Relaxed structures from a DFT study of these cases:
- an O vacancy with added 2 H near the interface of amorphous HfO2 on amorphous In2O3
- an O vacancy near the interface of amorphous HfO2 on amorphous In2O3

They can include metastable forms and reference structures, such as a clean host or a free molecule. Learned potentials proposed many of the starting structures, and made any amorphous part.

A periodic cell (H2Hf40In52O157, charge +4), relaxed in r2SCAN:
251
Lattice="11 0 0 0 11 0 0 0 26.2338" pbc="T T T"
O 7.718 3.692 0.005
Hf 7.689 8.118 0.229
Hf 5.774 5.362 0.328
O 9.523 7.138 0.285
O 5.783 9.384 0.299
O 0.985 0.81 0.543
O 4.017 6.29 0.503
In 1.886 5.63 0.558
In 9.737 0.178 0.653
O 7.667 0.884 0.729
O 10.722 4.616 0.752
O 2.6 3.623 0.86
O 2.759 9.774 1.051
In 4.066 8.206 1.241
In 0.71 2.794 1.289
In 5.675 0.272 1.403
O 3.753 1.306 1.594
O 6.672 6.988 1.584
O 8.677 9.364 1.646
In 10.827 8.31 1.844
O 9.849 1.953 1.922
In 7.864 2.854 2.045
O 1.736 7.329 1.975
O 5.661 4.507 2.126
In 2.096 0.162 2.443
O 6.105 1.925 2.666
In 4.246 3.04 2.698
O 1.234 4.847 2.841
In 10.201 5.244 2.919
O 0.259 10.083 3.047
O 1.302 1.971 3.249
O 8.217 4.708 3.166
O 4.381 7.465 3.311
In 7.54 9.245 3.335
O 5.65 10.172 3.287
In 6.266 6.075 3.442
O 10.15 7.235 3.611
In 2.422 6.461 3.745
In 10.268 1.548 3.989
O 8.256 2.077 4.127
O 3.607 4.533 4.139
In 1.676 3.623 4.544
O 7.262 7.601 4.459
O 2.726 10.582 4.468
In 6.373 0.983 4.598
O 4.353 2.027 4.658
O 10.475 3.646 4.719
In 4.319 9.079 4.759
O 7.953 10.504 4.911
In 0.861 9.589 5.01
O 2.342 8.064 5.209
In 8.203 3.849 5.26
O 6.343 5.129 5.369
In 9.06 7.359 5.506
O 1.477 5.569 5.597
O 10.732 0.434 5.672
In 4.807 3.739 5.829
In 3.239 0.884 6.086
O 5.169 10.725 6.147
O 6.694 2.536 6.205
O 9.103 5.466 6.274
O 1.814 2.564 6.368
O 10.428 8.781 6.397
O 4.703 7.915 6.57
In 9.034 10.421 6.623
In 10.93 4.654 6.748
In 2.725 6.752 6.903
In 6.093 6.347 7.142
O 7.757 7.836 7.205
O 4.181 5.195 7.302
In 0.374 1.499 7.513
O 4.213 2.302 7.484
O 1.908 10.846 7.535
O 9.863 2.988 7.56
In 6.074 1.397 7.812
In 5.819 9.315 7.805
O 7.458 10.765 8.043
O 1.414 4.845 8.217
O 1.578 7.571 8.426
O 10.154 10.994 8.388
In 2.999 3.621 8.513
In 0.424 9.262 8.519
O 7.184 5.085 8.592
O 4.763 10.897 8.913
In 8.287 7.042 9.147
O 5.999 7.626 9.075
In 8.79 3.681 9.204
O 9.85 5.559 9.328
O 1.553 2.108 9.359
In 2.739 0.287 9.475
O 6.661 2.309 9.64
In 0.849 6.08 9.743
O 9.635 8.699 9.652
In 8.66 10.682 9.908
O 4.029 4.041 10.248
In 6.028 4.371 10.181
O 1.418 9.941 10.327
O 9.481 2.026 10.538
In 5.615 0.689 10.729
O 6.732 9.923 10.8
In 0.486 2.749 11.065
In 5.684 7.933 11.126
O 3.553 7.366 11.187
O 3.637 0.839 11.3
O 7.931 4.284 11.268
O 7.915 7.342 11.274
O 1.579 4.72 11.356
O 0.538 7.223 11.445
O 5.751 5.821 11.714
H 9.465 4.313 11.804
In 9.726 8.295 11.817
In 2.064 8.671 11.803
In 3.662 5.38 11.934
O 9.027 10.37 11.998
In 8.139 2.463 12.274
O 10.181 3.962 12.391
O 6.588 1.148 12.474
In 7.668 5.881 12.782
O 1.119 1.889 12.865
In 3.247 2.052 12.896
In 0.331 5.648 12.92
O 4.355 3.717 13.127
O 5.728 8.676 13.138
In 7.106 10.22 13.155
O 0.173 9.105 13.303
O 9.577 6.797 13.458
O 2.983 8.916 13.634
In 10.212 10.901 13.627
O 9.337 1.769 13.887
O 7.172 3.504 14.034
O 4.04 6.084 14.195
O 1.254 4.325 14.349
H 1.659 7.651 14.346
O 1.122 6.844 14.515
O 3.682 0.956 14.56
O 6.766 6.026 14.616
O 8.786 9.434 14.621
Hf 0.173 2.689 14.685
Hf 5.399 4.353 14.789
Hf 4.539 8.114 14.769
In 2.234 10.447 14.839
O 6.91 0.394 15.095
O 0.504 0.579 15.143
Hf 10.37 8.133 15.195
Hf 7.926 2.286 15.545
O 9.65 3.711 15.569
Hf 2.502 5.506 15.587
O 6.253 8.485 15.782
O 1.151 8.914 15.778
O 3.551 3.843 15.886
O 3.881 9.778 16.059
Hf 4.918 0.661 16.196
O 5.895 2.662 16.187
O 9.272 6.598 16.252
O 3.324 7.243 16.343
O 9.144 0.896 16.488
Hf 7.157 6.872 16.478
Hf 8.025 10.154 16.509
O 0.874 2.477 16.59
O 5.668 5.396 16.698
O 9.997 9.433 16.882
Hf 9.39 4.766 17.273
Hf 0.058 0.786 17.441
O 8.025 3.268 17.409
O 1.711 5.085 17.363
Hf 2.24 8.546 17.448
O 6.232 10.766 17.466
O 3.622 1.206 17.593
Hf 2.552 3.136 17.698
O 7.826 8.412 17.749
O 1.48 10.438 17.914
Hf 6.233 4.023 17.995
O 0.611 7.512 18.108
O 7.66 5.641 18.218
O 4.388 3.47 18.539
O 10.588 4.463 18.767
Hf 9.887 8.647 18.823
O 8.455 10.445 18.78
O 1.47 1.717 18.937
O 10.049 1.591 19.041
Hf 6.549 9.714 19.142
O 3.188 9.106 19.191
Hf 2.913 0.189 19.397
Hf 1.171 5.853 19.383
O 5.829 7.876 19.353
O 3.09 6.365 19.496
O 2.119 3.928 19.639
O 9.024 7.229 19.896
O 4.965 10.783 19.901
O 6.13 4.483 20.056
Hf 0.207 2.957 20.156
Hf 7.127 6.418 20.221
O 10.456 9.923 20.252
Hf 8.924 0.614 20.451
Hf 4.097 3.683 20.534
Hf 4.004 7.701 20.5
O 7.2 1.815 20.612
O 0.471 7.442 20.625
O 3.632 1.727 20.796
O 7.194 10.248 21.056
O 0.255 4.907 21.176
O 1.895 10.767 21.192
O 8.424 5.137 21.264
O 9.565 2.495 21.373
O 5.449 6.66 21.459
Hf 5.626 0.795 21.561
Hf 0.823 9.106 21.732
Hf 9.886 6.532 21.84
Hf 7.452 3.506 21.854
O 1.051 2.479 22.012
O 3.179 4.735 21.96
O 7.783 7.578 22.005
O 2.756 8.099 22.021
O 5.368 2.865 22.142
O 9.317 0.135 22.403
O 9.996 8.517 22.636
O 4.243 10.912 22.717
Hf 2.464 1.073 22.802
Hf 8.053 9.553 22.896
Hf 1.313 4.434 23.029
O 0.687 6.455 23.147
O 6.436 4.815 23.172
Hf 10.218 1.795 23.326
Hf 6.41 6.838 23.355
O 6.771 0.363 23.515
O 8.222 2.841 23.567
Hf 4.423 4.413 23.612
O 6.14 8.869 23.611
O 0.802 0.582 23.828
O 2.99 2.826 23.774
O 1.132 9.011 23.831
O 9.28 6.242 23.899
O 4.497 6.466 23.886
Hf 2.576 7.296 23.979
O 10.813 3.64 24.153
O 2.496 5.207 24.511
Hf 4.988 10.281 24.534
Hf 10.455 7.851 24.694
O 3.124 0.445 24.824
O 8.571 8.994 24.798
O 3.477 8.888 24.954
O 9.326 1.138 25.054
Hf 7.386 1.762 25.095
O 6.904 6.567 25.342
In 9.359 4.749 25.357
O 5.014 3.828 25.469
Hf 1.72 10.159 25.497
O 5.457 1.064 25.601
O 1.226 7.242 25.602
In 3.572 2.235 25.836
O 10.865 9.475 26.223

A periodic cell (H2Hf40In52O157, charge +4), relaxed in HSE06:
251
Lattice="11 0 0 0 11 0 0 0 26.2338" pbc="T T T"
O 7.819 3.668 0.001
Hf 7.717 8.13 0.211
Hf 5.69 5.437 0.338
O 9.535 7.173 0.275
O 5.795 9.445 0.295
O 10.998 4.569 0.44
In 1.849 5.652 0.435
O 3.966 6.383 0.482
O 1.016 0.863 0.598
In 9.81 0.244 0.659
O 7.713 0.912 0.762
O 2.691 3.671 1.009
O 2.721 9.694 1.1
In 4.187 8.269 1.254
In 5.702 0.342 1.396
In 0.737 2.906 1.437
O 3.756 1.282 1.606
O 6.61 7.065 1.597
O 8.66 9.365 1.645
In 10.762 8.273 1.825
O 9.881 1.996 1.963
In 7.902 2.856 2.047
O 1.541 7.146 1.996
O 5.584 4.579 2.137
In 2.08 0.16 2.439
O 6.09 2.002 2.664
In 4.191 3.06 2.688
O 0.944 4.716 3.027
O 0.227 10.084 3.013
O 8.197 4.674 3.23
O 5.63 10.196 3.243
O 1.306 1.937 3.342
O 4.3 7.462 3.291
In 7.489 9.239 3.287
In 6.295 6.044 3.447
In 10.119 5.349 3.66
In 2.381 6.363 3.693
O 10.062 7.442 3.74
In 10.253 1.51 4.004
O 8.225 1.997 4.127
O 3.469 4.491 4.168
O 7.12 7.637 4.447
O 2.658 10.5 4.493
In 6.328 0.938 4.568
O 4.329 1.996 4.657
In 1.575 3.564 4.706
In 4.247 9.01 4.746
In 0.77 9.48 4.923
O 7.899 10.42 4.933
O 10.396 3.437 5.016
O 2.235 7.951 5.159
In 8.093 3.755 5.285
O 6.282 5.084 5.404
In 8.874 7.535 5.56
O 10.723 0.43 5.707
O 1.311 5.5 5.72
In 4.751 3.686 5.819
O 9.193 5.529 5.802
In 3.229 0.806 6.076
O 5.098 10.621 6.087
O 6.659 2.461 6.212
O 10.351 8.838 6.426
O 1.87 2.462 6.461
O 4.595 7.854 6.573
In 9.011 10.554 6.618
In 2.635 6.722 6.891
In 10.757 4.76 6.962
O 4.067 5.135 7.241
In 5.944 6.288 7.201
O 7.602 7.849 7.199
O 4.221 2.237 7.504
In 0.356 1.516 7.552
O 1.879 10.738 7.604
In 5.794 9.297 7.727
In 6.094 1.415 7.893
O 9.912 3.05 7.87
O 7.452 10.78 8.027
O 10.159 0.001 8.431
O 1.371 4.764 8.396
O 1.525 7.558 8.447
In 0.353 9.223 8.38
In 2.987 3.569 8.507
O 7.177 5.136 8.584
O 9.833 5.789 8.795
O 4.782 10.819 8.899
In 8.177 7.12 9.1
O 5.893 7.657 9.055
In 2.811 0.224 9.423
O 1.578 1.964 9.388
In 9.144 3.879 9.613
In 0.676 6.087 9.739
O 9.688 8.687 9.673
O 6.513 2.202 9.769
In 8.665 10.706 9.947
O 4.061 4.19 10.128
In 6.079 4.292 10.113
O 1.462 9.826 10.485
O 9.424 1.853 10.698
O 6.806 9.861 10.741
In 5.617 0.537 10.776
H 0.88 10.434 10.954
In 0.511 2.471 11.109
In 5.676 7.909 11.1
O 10.745 4.414 11.156
O 7.933 7.25 11.183
O 3.636 0.754 11.279
O 7.916 4.203 11.308
O 3.527 7.266 11.267
O 5.8 5.811 11.607
O 0.565 6.988 11.556
In 9.692 8.205 11.807
O 2.264 3.659 11.984
In 3.814 5.28 11.974
O 9.059 10.258 12.026
In 2.039 8.396 12.097
In 8.026 2.405 12.316
O 6.571 1.005 12.536
In 3.435 2.04 12.844
In 7.558 5.82 12.773
O 0.859 1.462 12.891
H 1.819 3.822 12.868
In 10.981 5.499 13.018
O 4.711 3.615 13.099
O 5.825 8.607 13.093
O 0.203 9 13.252
In 7.196 10.137 13.264
O 9.379 6.734 13.397
In 10.326 10.898 13.536
O 3.186 9.085 13.61
O 9.325 1.773 13.886
O 7.28 3.585 14.083
O 1.142 4.099 14.129
O 3.909 6.04 14.088
O 3.669 1.012 14.581
O 6.581 6.096 14.583
O 0.765 6.554 14.677
Hf 4.588 8.065 14.727
O 8.873 9.447 14.651
Hf 0.148 2.493 14.773
Hf 5.379 4.343 14.846
In 2.294 10.449 14.883
O 6.962 0.402 15.13
O 0.488 0.43 15.234
Hf 10.501 8.094 15.225
Hf 2.374 5.589 15.514
Hf 7.944 2.291 15.558
O 9.72 3.691 15.576
O 6.274 8.51 15.747
O 3.479 3.89 15.806
O 1.261 8.851 15.754
O 3.933 9.764 16.081
Hf 4.955 0.635 16.207
O 5.903 2.674 16.179
O 9.223 6.588 16.233
O 3.365 7.194 16.282
O 9.2 0.935 16.501
Hf 7.164 6.897 16.481
Hf 8.113 10.172 16.527
O 0.918 2.391 16.617
O 5.699 5.405 16.738
O 10.087 9.468 16.944
Hf 9.413 4.778 17.257
O 1.691 5.07 17.319
O 8.046 3.291 17.393
Hf 2.324 8.517 17.449
Hf 0.092 0.706 17.495
O 6.294 10.79 17.474
O 3.668 1.212 17.586
Hf 2.581 3.154 17.655
O 7.85 8.431 17.726
O 1.564 10.398 17.918
Hf 6.268 4.036 18.016
O 0.645 7.507 18.066
O 7.687 5.651 18.231
O 4.408 3.489 18.517
O 10.601 4.472 18.757
O 8.498 10.44 18.796
O 1.513 1.704 18.944
Hf 9.958 8.642 18.864
O 10.087 1.589 19.051
Hf 6.589 9.722 19.138
O 3.269 9.117 19.177
Hf 1.18 5.856 19.346
Hf 2.962 0.197 19.397
O 3.083 6.426 19.419
O 5.862 7.883 19.354
O 2.146 3.946 19.601
O 9.011 7.265 19.913
O 5.013 10.795 19.904
Hf 0.244 2.958 20.139
O 6.142 4.488 20.062
Hf 7.145 6.43 20.231
O 10.516 9.964 20.243
Hf 8.947 0.633 20.458
Hf 4.116 3.676 20.516
Hf 4.027 7.701 20.479
O 7.224 1.835 20.625
O 0.445 7.482 20.564
O 3.68 1.731 20.781
O 0.289 4.935 21.146
O 7.221 10.266 21.054
O 1.946 10.773 21.199
O 8.441 5.153 21.275
O 9.608 2.493 21.362
O 5.465 6.674 21.458
Hf 5.654 0.808 21.562
Hf 0.851 9.124 21.721
Hf 9.898 6.554 21.842
Hf 7.457 3.526 21.863
O 3.211 4.739 21.941
O 1.111 2.497 21.977
O 7.793 7.585 22.026
O 2.765 8.106 21.985
O 5.382 2.882 22.141
O 9.332 0.137 22.397
O 10.011 8.536 22.625
O 4.264 10.965 22.736
Hf 2.482 1.097 22.816
Hf 8.054 9.57 22.896
Hf 1.328 4.461 22.983
O 0.715 6.501 23.109
O 6.442 4.83 23.177
Hf 10.235 1.799 23.314
Hf 6.409 6.856 23.363
O 6.787 0.361 23.527
O 8.22 2.821 23.549
Hf 4.431 4.42 23.609
O 6.147 8.885 23.616
O 0.829 0.623 23.83
O 3.004 2.848 23.803
O 1.152 9.066 23.803
O 9.324 6.266 23.915
O 4.501 6.474 23.884
O 10.787 3.671 24.001
Hf 2.595 7.342 23.958
O 2.491 5.24 24.486
Hf 5.013 10.329 24.538
Hf 10.471 7.895 24.675
O 8.58 9.004 24.791
O 3.141 0.47 24.872
O 3.499 8.938 24.924
O 9.358 1.155 25.056
Hf 7.429 1.787 25.115
In 9.439 4.733 25.332
O 6.881 6.586 25.359
O 4.997 3.879 25.49
Hf 1.75 10.149 25.526
O 5.488 1.122 25.609
O 1.265 7.354 25.566
In 3.556 2.268 25.876
O 10.869 9.516 26.228

A periodic cell (H2Hf40In52O157, charge +4), relaxed in HSE06:
251
Lattice="11 0 0 0 11 0 0 0 26.2338" pbc="T T T"
O 10.855 9.497 0.003
Hf 7.711 8.113 0.234
Hf 5.653 5.44 0.34
O 9.522 7.165 0.291
O 5.767 9.434 0.304
O 10.98 4.555 0.428
In 1.827 5.641 0.484
O 3.935 6.382 0.492
O 1.006 0.848 0.587
In 9.796 0.229 0.663
O 7.7 0.887 0.761
O 2.687 3.657 1
O 2.712 9.697 1.097
In 4.164 8.26 1.289
In 5.695 0.327 1.409
In 0.73 2.89 1.416
O 3.757 1.278 1.613
O 6.581 7.056 1.59
O 8.648 9.366 1.655
In 10.774 8.292 1.849
O 9.871 1.985 1.95
In 7.896 2.855 2.046
O 1.562 7.173 2.01
O 5.596 4.577 2.134
In 2.081 0.161 2.445
O 6.096 1.993 2.662
In 4.207 3.061 2.69
O 0.955 4.722 2.963
O 0.234 10.1 3.041
O 8.201 4.677 3.204
O 1.307 1.946 3.318
O 4.308 7.488 3.315
In 7.499 9.275 3.318
O 5.633 10.213 3.278
In 6.334 6.046 3.444
In 10.127 5.352 3.604
In 2.385 6.404 3.723
O 10.077 7.437 3.712
In 10.258 1.52 3.991
O 8.231 2.022 4.124
O 3.499 4.512 4.149
O 7.17 7.638 4.431
O 2.681 10.565 4.504
In 6.34 0.972 4.602
In 1.603 3.587 4.648
O 4.366 2.032 4.671
In 4.253 9.057 4.767
O 10.424 3.463 4.977
In 0.802 9.557 4.979
O 7.903 10.458 4.962
O 2.27 8.024 5.179
In 8.125 3.769 5.29
O 6.324 5.107 5.413
In 8.934 7.564 5.55
O 1.357 5.57 5.613
O 10.728 0.478 5.704
O 9.22 5.55 5.746
In 4.781 3.731 5.822
In 3.245 0.873 6.106
O 5.103 10.683 6.134
O 6.708 2.48 6.256
O 1.895 2.559 6.436
O 10.373 8.885 6.443
O 4.627 7.92 6.601
In 9.023 10.568 6.645
In 10.813 4.825 6.875
In 2.656 6.764 6.892
O 4.137 5.214 7.235
In 6.004 6.358 7.186
O 7.624 7.877 7.157
In 0.369 1.6 7.515
O 4.261 2.33 7.506
O 1.901 10.9 7.588
O 9.945 3.16 7.837
In 5.743 9.383 7.777
In 6.102 1.47 7.958
O 7.444 10.802 8.08
O 1.468 4.946 8.254
O 10.148 0.104 8.401
O 1.577 7.686 8.402
In 3.023 3.67 8.493
In 0.444 9.389 8.489
O 9.85 5.951 8.64
O 7.237 5.176 8.667
O 4.759 10.925 8.993
In 8.221 7.265 9.075
O 5.992 7.737 9.073
O 1.613 2.15 9.335
In 2.755 0.344 9.504
In 9.089 4.069 9.493
In 0.671 6.214 9.61
O 9.688 8.794 9.667
O 6.556 2.249 9.845
In 8.676 10.773 9.948
O 4.087 4.237 10.146
In 6.099 4.339 10.189
O 1.439 9.986 10.367
O 9.525 1.887 10.674
In 5.529 0.675 10.902
O 10.693 4.586 10.905
O 6.737 9.968 10.867
In 0.554 2.706 11.009
In 5.714 7.987 11.121
O 3.654 7.358 11.214
O 8.004 7.407 11.201
O 7.972 4.245 11.347
O 3.553 1.002 11.357
O 0.688 7.15 11.424
O 5.851 5.873 11.671
In 2.161 8.643 11.72
In 9.833 8.276 11.79
In 3.804 5.37 11.955
O 9.059 10.326 12.026
O 2.056 4.169 12.075
In 8.131 2.36 12.184
O 6.623 1.089 12.597
In 7.727 5.966 12.67
In 0.395 5.474 12.78
O 0.88 1.779 12.879
In 3.109 2.304 12.915
O 4.657 3.637 13.09
O 5.76 8.653 13.157
In 7.202 10.15 13.197
In 10.498 0.085 13.278
O 9.665 6.649 13.328
O 0.13 9.109 13.302
O 2.961 8.935 13.583
O 9.315 1.771 13.88
O 7.293 3.479 14.07
O 4.062 6.034 14.206
H 1.677 7.616 14.194
H 7.906 4.178 14.343
O 1.156 6.806 14.367
O 3.554 1.059 14.545
O 0.978 4.306 14.491
O 6.915 5.871 14.58
Hf 4.502 8.102 14.742
O 8.693 9.22 14.684
Hf 0.078 2.594 14.818
Hf 5.34 4.354 14.814
In 2.226 10.44 14.825
O 6.918 0.325 15.13
Hf 10.387 8.129 15.149
O 0.46 0.495 15.153
Hf 7.911 2.129 15.646
O 9.519 3.631 15.6
Hf 2.414 5.5 15.567
O 3.501 3.843 15.809
O 6.173 8.353 15.794
O 1.167 8.862 15.759
O 3.904 9.784 15.965
Hf 4.879 0.64 16.148
O 5.881 2.636 16.135
O 9.32 6.524 16.24
O 3.274 7.217 16.3
Hf 7.192 6.818 16.436
O 9.142 0.832 16.527
Hf 8.034 10.06 16.506
O 0.81 2.405 16.67
O 5.684 5.384 16.689
O 10.03 9.422 16.906
Hf 9.359 4.718 17.309
O 1.711 5.041 17.353
O 6.206 10.716 17.436
Hf 0.046 0.669 17.483
O 7.983 3.189 17.471
Hf 2.211 8.489 17.459
O 3.621 1.181 17.571
Hf 2.534 3.089 17.703
O 7.835 8.353 17.715
O 1.525 10.386 17.909
Hf 6.219 4.008 18.003
O 0.601 7.466 18.113
O 7.664 5.602 18.204
O 4.371 3.454 18.517
O 10.588 4.424 18.767
Hf 9.876 8.597 18.834
O 8.435 10.383 18.785
O 10.062 1.529 19.047
O 1.487 1.661 18.952
Hf 6.522 9.693 19.129
O 3.218 9.069 19.166
Hf 2.925 0.15 19.412
Hf 1.159 5.815 19.394
O 5.834 7.851 19.368
O 3.067 6.352 19.482
O 2.116 3.891 19.623
O 8.991 7.204 19.908
O 4.966 10.754 19.913
O 6.108 4.468 20.042
Hf 0.213 2.907 20.159
Hf 7.112 6.401 20.248
O 10.469 9.896 20.22
Hf 8.905 0.581 20.451
Hf 4.093 3.647 20.529
Hf 3.997 7.67 20.496
O 7.193 1.795 20.622
O 0.438 7.413 20.616
O 3.651 1.697 20.782
O 7.183 10.227 21.049
O 0.262 4.879 21.163
O 1.908 10.734 21.195
O 8.413 5.109 21.271
O 9.576 2.441 21.355
O 5.437 6.646 21.472
Hf 5.63 0.77 21.575
Hf 0.814 9.081 21.728
Hf 7.433 3.485 21.866
Hf 9.873 6.507 21.86
O 1.081 2.449 21.986
O 3.186 4.7 21.951
O 7.768 7.544 22.023
O 2.738 8.075 22
O 5.359 2.849 22.138
O 9.311 0.089 22.383
O 9.983 8.492 22.629
O 4.234 10.925 22.737
Hf 2.463 1.062 22.824
Hf 8.026 9.534 22.898
Hf 1.311 4.419 23.008
O 0.683 6.446 23.137
O 6.421 4.798 23.172
Hf 10.211 1.751 23.312
Hf 6.394 6.823 23.381
O 6.759 0.329 23.513
O 8.201 2.779 23.542
Hf 4.409 4.393 23.622
O 6.122 8.853 23.615
O 0.809 0.578 23.832
O 2.978 2.818 23.804
O 1.119 9.024 23.81
O 9.287 6.231 23.922
O 4.487 6.443 23.904
O 10.762 3.619 24.004
Hf 2.57 7.308 23.977
O 2.479 5.208 24.496
Hf 4.992 10.296 24.55
Hf 10.448 7.861 24.691
O 8.555 8.973 24.79
O 3.126 0.45 24.872
O 3.472 8.915 24.921
O 9.334 1.105 25.044
Hf 7.411 1.759 25.123
In 9.421 4.693 25.325
O 6.87 6.565 25.369
O 4.987 3.859 25.496
Hf 1.73 10.13 25.527
O 5.473 1.096 25.606
O 1.243 7.321 25.581
In 3.546 2.244 25.884
O 7.819 3.621 26.221

A periodic cell (H2Hf40In52O157, charge +2), relaxed in HSE06:
251
Lattice="11 0 0 0 11 0 0 0 26.2338" pbc="T T T"
O 10.875 9.508 0.017
Hf 7.717 8.139 0.222
Hf 5.601 5.486 0.324
O 9.521 7.187 0.312
O 5.795 9.477 0.306
O 10.971 4.559 0.419
In 1.807 5.658 0.495
O 3.896 6.431 0.521
O 1.025 0.852 0.6
In 9.816 0.235 0.666
O 7.711 0.891 0.775
O 2.684 3.669 1.008
O 2.74 9.68 1.13
In 4.248 8.289 1.342
In 5.697 0.36 1.409
In 0.727 2.901 1.425
O 3.752 1.288 1.619
O 6.503 7.147 1.612
O 8.645 9.37 1.671
In 10.737 8.296 1.859
O 9.875 1.985 1.956
In 7.901 2.854 2.036
O 1.492 7.154 2.049
O 5.568 4.612 2.114
In 2.084 0.156 2.45
O 6.085 2.026 2.668
In 4.191 3.079 2.683
O 0.926 4.688 2.943
O 0.214 10.108 3.038
O 8.181 4.678 3.187
O 1.3 1.927 3.324
In 7.461 9.26 3.308
O 5.604 10.215 3.258
In 6.33 6.033 3.442
O 4.266 7.494 3.361
In 10.114 5.353 3.601
In 2.358 6.407 3.741
O 10.033 7.444 3.73
In 10.248 1.504 3.993
O 8.217 2.003 4.122
O 3.473 4.506 4.147
O 7.122 7.636 4.439
O 2.644 10.543 4.516
In 6.307 0.96 4.593
In 1.579 3.573 4.643
O 4.328 2.017 4.662
In 4.215 9.039 4.821
O 10.4 3.457 4.942
In 0.757 9.536 4.969
O 7.864 10.442 4.956
O 2.224 8.017 5.226
In 8.1 3.744 5.289
O 6.301 5.085 5.404
O 1.307 5.568 5.562
In 8.877 7.545 5.564
O 10.687 0.442 5.706
O 9.182 5.534 5.704
In 4.75 3.709 5.822
In 3.203 0.853 6.107
O 5.061 10.658 6.137
O 6.658 2.455 6.237
O 1.831 2.498 6.407
O 10.321 8.868 6.44
O 4.583 7.902 6.641
In 8.962 10.565 6.658
In 10.772 4.817 6.848
In 2.6 6.722 6.927
O 4.109 5.187 7.212
In 5.956 6.328 7.206
O 7.574 7.862 7.17
In 0.319 1.57 7.528
O 4.191 2.298 7.5
O 1.86 10.832 7.644
O 9.855 3.121 7.722
In 5.716 9.348 7.83
In 6.046 1.435 7.939
O 1.493 4.971 8.143
O 7.401 10.783 8.075
O 10.114 0.067 8.416
In 0.343 9.315 8.414
In 2.979 3.639 8.535
O 9.84 5.969 8.53
O 1.542 7.677 8.456
O 7.204 5.142 8.624
O 4.723 10.898 8.981
In 8.191 7.214 9.079
O 5.948 7.686 9.104
O 1.534 2.11 9.316
In 9.029 4.016 9.406
In 2.759 0.368 9.499
In 0.645 6.107 9.61
O 9.649 8.791 9.677
O 6.476 2.248 9.782
In 8.617 10.783 10.035
O 4.081 4.294 10.096
In 6.087 4.323 10.2
O 1.451 9.923 10.515
O 10.679 4.456 10.612
O 9.421 1.773 10.678
O 6.69 9.967 10.832
In 5.49 0.705 10.911
In 0.46 2.611 11.059
H 0.909 10.499 11.068
O 7.974 7.247 11.176
In 5.72 7.913 11.178
O 3.517 1.09 11.317
O 7.965 4.202 11.272
O 3.613 7.329 11.279
O 0.597 6.98 11.443
O 5.833 5.804 11.716
In 9.76 8.178 11.766
O 1.982 4.185 11.873
In 3.768 5.322 11.977
In 2.05 8.384 12.045
O 9.001 10.184 12.129
In 8.169 2.419 12.312
O 6.631 1.103 12.547
O 0.923 1.608 12.816
In 0.317 5.221 12.802
In 7.729 5.779 12.754
In 2.988 2.349 13.02
O 4.573 3.643 13.129
H 10.23 3.805 13.138
O 5.855 8.595 13.182
O 0.245 8.997 13.157
In 7.124 10.199 13.219
O 9.593 6.688 13.328
O 3.167 9.064 13.595
In 10.22 10.758 13.728
O 9.317 1.653 13.918
O 7.289 3.515 14.043
O 4.088 6.045 14.193
O 1.597 3.849 14.415
O 0.991 6.4 14.433
O 3.635 1.036 14.575
O 6.865 5.997 14.606
Hf 0.186 2.548 14.736
Hf 5.468 4.336 14.796
Hf 4.556 8.071 14.783
O 9.008 9.284 14.839
In 2.273 10.435 14.84
Hf 10.553 7.751 14.961
O 7.01 0.317 15.126
O 0.524 0.473 15.184
Hf 7.972 2.261 15.547
Hf 2.495 5.466 15.517
O 9.722 3.64 15.633
O 1.109 8.781 15.701
O 6.21 8.388 15.854
O 3.673 3.879 15.955
O 3.892 9.761 16.059
Hf 4.947 0.653 16.16
O 5.952 2.626 16.164
O 9.372 6.509 16.23
O 3.327 7.208 16.305
O 9.206 0.958 16.52
Hf 7.25 6.859 16.456
Hf 8.203 10.172 16.602
O 0.926 2.384 16.652
O 5.766 5.406 16.703
Hf 9.439 4.712 17.292
O 1.74 5.057 17.342
O 10.194 9.787 17.269
O 8.038 3.259 17.427
Hf 2.269 8.547 17.371
O 6.262 10.706 17.433
Hf 0.094 0.687 17.516
O 3.724 1.209 17.607
Hf 2.602 3.108 17.65
O 8.022 8.4 17.721
O 1.698 10.46 17.812
Hf 6.268 4.032 17.999
O 0.678 7.493 18.126
O 7.722 5.637 18.237
O 4.436 3.461 18.556
O 10.635 4.439 18.795
Hf 10.015 8.61 18.902
O 8.368 10.5 18.868
O 1.524 1.646 19
O 10.089 1.562 19.091
Hf 6.542 9.714 19.133
O 3.216 9.033 19.177
Hf 2.965 0.157 19.377
Hf 1.227 5.818 19.358
O 5.886 7.843 19.354
O 2.151 3.888 19.616
O 3.156 6.265 19.574
O 4.984 10.76 19.915
O 9.037 7.218 19.961
O 6.166 4.486 20.072
Hf 0.261 2.921 20.153
Hf 7.165 6.413 20.235
O 10.506 9.941 20.292
Hf 8.924 0.623 20.476
Hf 4.117 3.679 20.523
Hf 4.037 7.671 20.497
O 0.474 7.462 20.6
O 7.211 1.822 20.658
O 3.699 1.716 20.8
O 7.156 10.242 21.105
O 0.314 4.919 21.172
O 1.968 10.736 21.214
O 8.445 5.139 21.321
O 9.606 2.484 21.386
O 5.488 6.669 21.499
Hf 5.635 0.794 21.567
Hf 0.867 9.101 21.75
Hf 7.458 3.511 21.879
Hf 9.912 6.538 21.852
O 1.114 2.469 22.003
O 3.208 4.711 21.985
O 2.789 8.07 22.026
O 7.803 7.584 22.051
O 5.382 2.88 22.167
O 9.31 0.122 22.42
O 10.021 8.519 22.656
Hf 2.487 1.071 22.821
O 4.269 10.943 22.758
Hf 8.043 9.554 22.905
Hf 1.335 4.446 23.005
O 6.457 4.806 23.219
O 0.708 6.479 23.153
Hf 10.243 1.772 23.316
Hf 6.437 6.83 23.384
O 6.784 0.339 23.565
O 8.227 2.803 23.566
Hf 4.441 4.392 23.623
O 6.154 8.854 23.672
O 0.832 0.584 23.825
O 3.01 2.819 23.827
O 1.162 9.034 23.831
O 9.305 6.255 23.939
O 10.789 3.639 24.009
O 4.531 6.439 23.956
Hf 2.609 7.314 23.997
O 2.49 5.222 24.514
Hf 5.02 10.317 24.564
Hf 10.47 7.874 24.696
O 8.584 9.001 24.814
O 3.14 0.446 24.892
O 3.506 8.922 24.939
O 9.368 1.131 25.065
Hf 7.436 1.756 25.122
In 9.416 4.681 25.301
O 6.893 6.569 25.402
O 4.977 3.885 25.522
Hf 1.767 10.114 25.549
O 5.479 1.134 25.621
O 1.262 7.347 25.599
In 3.543 2.256 25.886
O 7.838 3.612 26.225
